Relaxed surfaces of RbSr3CoCu11O16 (C2/m)

Miller indices refer to the conventional cell with roughly a = 7.6 Å, b = 21.8 Å, c = 6.6 Å, beta = 124.8°. A slab's termination, or an adsorbate's site, needn't be the most stable one. Unless it was free, the lattice is the bulk crystal's, which may come from another functional.

A (20-1) slab (3 Co, 33 Cu, 48 O, 3 Rb and 9 Sr atoms, net moment 17.5 μB), relaxed in r2SCAN with the first 36 atoms held:
96
Lattice="10.9187 0 0 -5.4594 10.8751 0 0 0 27.0497" pbc="T T F"
Rb 5.453 0 11.667
Sr 10.912 0 11.667
Sr 2.723 5.438 11.667
Sr 8.183 5.438 11.667
O 1.403 1.403 13.308
O -4.057 9.472 13.308
O 9.444 1.344 13.353
Cu -0.011 2.677 13.413
Cu 5.448 8.198 13.413
O 3.984 9.531 13.353
Cu 2.72 0 13.525
Co 8.179 0 13.525
Cu 2.72 2.749 13.525
Cu 8.179 2.756 13.525
O -1.354 4.062 13.486
O 1.329 4.069 13.476
Cu -0.01 5.438 13.525
Cu 5.45 5.438 13.525
O 4.105 6.813 13.486
O 6.788 6.806 13.476
Cu -2.739 8.126 13.525
Cu 2.72 8.119 13.525
Cu 5.451 2.677 13.637
O 4.111 4.069 13.574
O 6.794 4.062 13.564
O -1.348 6.806 13.574
O 1.335 6.813 13.564
Cu -0.008 8.198 13.637
O 6.915 1.344 13.697
O 4.037 1.403 13.742
O -1.422 9.472 13.742
O 1.456 9.531 13.697
Sr 5.446 0 15.383
Rb 10.906 0 15.383
Sr 2.717 5.438 15.383
Sr 8.176 5.438 15.383
Rb 10.827 0 7.778
Co 2.773 0 9.726
O 3.95 1.407 9.709
O 6.943 1.482 9.734
O 1.484 9.393 9.734
O -1.509 9.468 9.709
Cu 8.126 0 9.77
O 1.444 1.343 9.814
O -4.016 9.532 9.814
O 9.481 1.418 9.862
Cu 5.441 2.585 9.879
Cu 2.705 2.811 9.852
Cu 8.209 2.814 9.888
Cu 5.456 5.42 9.942
Cu -0.004 5.455 9.942
Cu -2.754 8.064 9.852
Cu 2.75 8.061 9.888
Cu -0.018 8.29 9.879
O 4.022 9.457 9.862
Cu 0.015 2.657 10.01
Cu 5.474 8.218 10.01
O 6.727 3.948 10.088
O -1.298 4.01 10.15
O 1.292 4.035 10.116
O 4.188 3.972 10.085
O 6.751 6.84 10.116
O -1.271 6.903 10.085
O 1.268 6.927 10.088
O 4.161 6.865 10.15
O 3.986 1.357 17.093
O 6.861 1.396 17.074
O -1.474 9.518 17.093
O 1.402 9.479 17.074
Cu -0.022 5.44 17.234
Cu 5.437 5.435 17.234
Cu 5.433 2.624 17.256
Cu 2.709 2.706 17.289
Cu 8.165 2.718 17.277
O 4.076 4.062 17.298
O 6.801 4.077 17.287
O -1.384 6.813 17.298
O 1.341 6.798 17.287
Cu -2.75 8.169 17.289
Cu 2.706 8.157 17.277
Cu -0.027 8.251 17.256
Cu 8.094 0 17.439
O -1.389 4.07 17.356
O 1.345 4.059 17.356
O 4.07 6.805 17.356
O 6.804 6.816 17.356
Co 2.787 0 17.478
Cu -0.012 2.674 17.517
Cu 5.447 8.201 17.517
O 9.464 1.394 17.746
O 4.004 9.481 17.746
O 1.452 1.362 17.833
O -4.007 9.513 17.833
Sr 2.706 5.434 18.761
Sr 8.166 5.441 18.761
Sr 10.862 0 19.026

A (010) slab (1 Co, 11 Cu, 16 O, 1 Rb and 3 Sr atoms, net moment 7 μB), relaxed in r2SCAN:
32
Lattice="6.6097 0 0 -2.4194 6.1395 0 0 0 26.7751" pbc="T T F"
Sr -0.438 4.94 8.544
Cu 2.238 3.116 9.114
O 2.369 1.116 9.335
O 4.165 3.729 9.346
O 1.875 5.063 9.344
O 0.275 2.748 9.363
Cu 3.512 0.228 10.601
Cu 5.393 2.981 10.598
Cu 1.162 1.685 10.732
Cu 3.185 4.64 10.728
O 2.465 1.057 11.989
O -0.08 2.447 12.039
O 4.289 3.634 12.049
O 2.032 5.462 11.983
Cu 3.479 0.209 13.388
Co 5.4 3.013 13.388
Sr 2.103 3.212 13.388
Rb -2.19 6.128 13.388
O -0.08 2.447 14.736
O 4.289 3.634 14.726
O 2.465 1.057 14.787
O 2.032 5.462 14.792
Cu 1.162 1.685 16.043
Cu 3.185 4.64 16.047
Cu 3.512 0.228 16.174
Cu 5.393 2.981 16.177
O 2.369 1.116 17.44
O 0.275 2.748 17.413
O 4.165 3.729 17.429
O 1.875 5.063 17.431
Cu 2.238 3.116 17.661
Sr -0.438 4.94 18.231

A (20-1) slab (3 Co, 33 Cu, 48 O, 3 Rb and 9 Sr atoms, net moment 16 μB), relaxed in r2SCAN with the first 32 atoms held:
96
Lattice="10.9187 0 0 -5.4594 10.8751 0 0 0 25.4087" pbc="T T F"
O 9.444 1.344 11.712
O 1.403 1.403 11.667
O -4.057 9.472 11.667
O 3.984 9.531 11.712
Cu -0.011 2.677 11.772
O -1.354 4.062 11.845
O 1.329 4.069 11.835
O 4.105 6.813 11.845
O 6.788 6.806 11.835
Cu 5.448 8.198 11.772
Cu 2.72 0 11.884
Co 8.179 0 11.884
Cu 2.72 2.749 11.884
Cu 8.179 2.756 11.884
O 4.111 4.069 11.933
O 6.794 4.062 11.923
Cu -0.01 5.438 11.884
Cu 5.45 5.438 11.884
O -1.348 6.806 11.933
O 1.335 6.813 11.923
Cu -2.739 8.126 11.884
Cu 2.72 8.119 11.884
Cu 5.451 2.677 11.996
Cu -0.008 8.198 11.996
O 6.915 1.344 12.056
O 4.037 1.403 12.101
O -1.422 9.472 12.101
O 1.456 9.531 12.056
Sr 5.446 0 13.742
Rb 10.906 0 13.742
Sr 2.717 5.438 13.742
Sr 8.176 5.438 13.742
Co 2.749 0 8.004
Cu 8.184 0 8.042
O 3.947 1.416 7.996
O -1.513 9.459 7.996
O 6.965 1.481 8.073
O 1.506 9.394 8.073
O 1.482 1.377 8.205
Cu 5.458 2.589 8.162
Cu 2.719 2.806 8.16
Cu 8.209 2.816 8.233
Cu 0.003 5.447 8.211
Cu 5.462 5.428 8.211
Cu -2.741 8.069 8.16
Cu 2.75 8.059 8.233
Cu -0.001 8.286 8.162
O -3.977 9.499 8.205
O 9.462 1.445 8.307
Cu 0.014 2.631 8.293
Cu 5.473 8.244 8.293
O 4.003 9.43 8.307
O 1.298 4.007 8.415
O 4.183 3.969 8.372
O 6.737 3.964 8.396
O -1.276 6.906 8.372
O 1.278 6.911 8.396
O 6.757 6.868 8.415
O -1.281 4.001 8.465
O 4.179 6.874 8.465
Sr 0.012 0 9.904
Rb 5.442 0 9.944
Sr 2.729 5.417 9.966
Sr -2.731 5.458 9.966
O 4.011 1.344 15.534
O -1.448 9.531 15.534
O 6.827 1.375 15.597
Cu 5.428 2.678 15.59
O 4.066 4.077 15.626
O 6.802 4.079 15.63
Cu -0.023 5.426 15.582
Cu 5.436 5.45 15.582
O -1.393 6.798 15.626
O 1.343 6.796 15.63
Cu -0.031 8.197 15.59
O 1.367 9.5 15.597
Cu 2.711 2.708 15.664
Cu 8.161 2.715 15.679
O -1.398 4.065 15.703
O 1.351 4.056 15.701
O 4.062 6.81 15.703
O 6.81 6.819 15.701
Cu -2.749 8.167 15.664
Cu 2.701 8.16 15.679
Co 2.742 0 15.849
Cu 8.146 0 15.785
Cu -0.012 2.678 15.864
Cu 5.447 8.197 15.864
O 9.475 1.389 16.104
O 4.016 9.486 16.104
O 1.444 1.362 16.199
O -4.016 9.513 16.199
Sr 2.705 5.432 17.131
Sr 8.165 5.444 17.131
Sr 10.865 0 17.404
Rb 5.444 0 17.598

A (110) slab (2 Co, 22 Cu, 32 O, 2 Rb and 6 Sr atoms, net moment 13.2 μB), relaxed in r2SCAN with the first 26 atoms held:
64
Lattice="6.6097 0 0 2.0951 11.3 0 0 0 27.0868" pbc="T T F"
O 6.367 9.7 11.457
O 2.182 4.139 11.648
Rb 0 0 11.961
Cu 3.305 0 11.961
Cu 1.048 5.65 11.961
Sr 4.352 5.65 11.961
O 6.522 7.161 12.275
O 2.338 1.6 12.466
Cu 5.4 8.654 12.708
Cu 1.109 3.019 12.802
O 6.568 4.54 13.093
O 4.433 10.2 13.228
O 4.277 7.608 13.859
O 6.542 1.973 14.003
Cu 5.4 3.486 14.167
Cu 3.204 9.166 14.256
O 4.232 4.946 14.531
O 2.028 10.686 14.734
Sr 2.095 0.834 14.916
Co 5.4 0.834 14.916
Cu 3.143 6.484 14.916
Sr 6.448 6.484 14.916
O 4.258 2.282 15.098
O 2.053 8.022 15.3
Cu 3.081 3.802 15.575
Cu 7.495 9.481 15.664
O 2.295 0.262 8.205
O 6.815 6.101 8.381
Cu 1.286 1.758 8.478
Cu 5.619 7.431 8.566
O 4.442 8.943 8.724
Co 3.202 10.379 8.841
O 6.879 3.24 8.899
O 6.511 0.466 9.024
Cu 5.649 4.802 9.064
Sr 2.157 4.898 9.149
Sr 6.419 10.527 9.071
O 4.35 6.233 9.426
Cu 5.537 2.098 9.677
Cu 3.257 7.777 9.695
O 2.006 9.21 9.685
O 4.402 3.626 9.943
O 4.261 1.084 10.683
O 2.18 6.784 10.908
Cu 7.558 8.258 11.06
Cu 3.283 2.634 11.17
O 6.365 11.001 15.823
O 1.946 5.329 15.88
O 1.844 2.782 16.62
O 6.321 8.439 16.755
Cu 5.139 9.94 16.945
Cu 0.802 4.281 16.99
O 1.921 0.131 17.289
O 6.423 5.85 17.434
Cu 0.716 1.612 17.737
Sr 1.98 7.186 17.732
Cu 5.104 7.285 17.748
O 3.901 8.818 17.906
O 6.252 3.227 18.003
Cu 5.093 4.655 18.194
O 3.92 5.992 18.433
Cu 2.901 10.322 18.377
Rb 4.031 1.526 18.505
O 6.405 0.406 18.805

A (11-1) slab (2 Co, 22 Cu, 32 O, 2 Rb and 6 Sr atoms, net moment 14 μB), relaxed in r2SCAN with the first 26 atoms held:
64
Lattice="6.599 0 0 -2.0878 11.3014 0 0 0 27.0357" pbc="T T F"
Cu 3.3 7.82 11.348
Cu 1.109 2.133 11.434
O 2.122 6.348 11.704
O -0.001 0.666 11.937
Cu 1.044 4.814 12.096
Sr 4.343 4.814 12.096
Sr 0 10.465 12.096
Cu 3.3 10.465 12.096
O 2.089 8.962 12.256
O -0.035 3.281 12.489
Cu 5.387 1.809 12.844
Cu 0.979 7.496 12.759
O 4.177 0.36 13.019
O -0.089 5.941 13.168
O 4.21 2.877 13.918
O -0.264 8.567 13.867
Cu 3.067 1.346 14.216
Cu -1.212 6.976 14.305
O -0.264 11.154 14.599
O 4.264 5.499 14.732
Sr -0.168 3.978 15.055
Cu 3.132 3.978 15.055
Co -1.212 9.628 15.055
Rb 2.088 9.628 15.055
O 1.999 2.457 15.378
O 4.44 8.103 15.511
O 2.173 10.172 8.123
O 0.232 4.29 8.527
Cu 1.265 8.666 8.53
Rb -1.993 11.13 8.651
Cu 5.64 2.969 8.75
O 4.465 1.488 8.918
O 0.306 7.161 9.022
Cu -0.924 5.614 9.212
Co 1.306 11.287 9.221
Sr 2.184 5.496 9.295
O 4.37 4.18 9.543
O 0.253 9.813 9.657
Cu 3.358 2.612 9.989
Cu -0.927 8.269 10.041
O 4.479 6.775 10.2
O 2.329 1.066 10.318
O 2.229 3.671 11.107
O 4.493 9.28 11.138
Cu 0.899 0.966 15.844
Cu 3.237 6.596 15.968
O 2.012 5.11 16.11
O 4.459 10.668 16.256
O -0.221 1.954 17.028
Cu 5.262 0.425 17.321
Cu 0.908 6.118 17.312
O 2.219 7.502 17.322
O -0.2 4.561 17.57
Cu 5.119 3.105 17.936
Sr 2 3.222 17.88
Sr 4.349 8.858 18.026
O 2.236 10.189 17.956
O 3.896 1.556 18.073
Cu 0.937 8.719 18.135
O -0.37 7.202 18.224
Cu 5.109 5.716 18.425
Cu 2.895 0.046 18.508
O 3.947 4.37 18.659
O -0.276 9.967 18.829
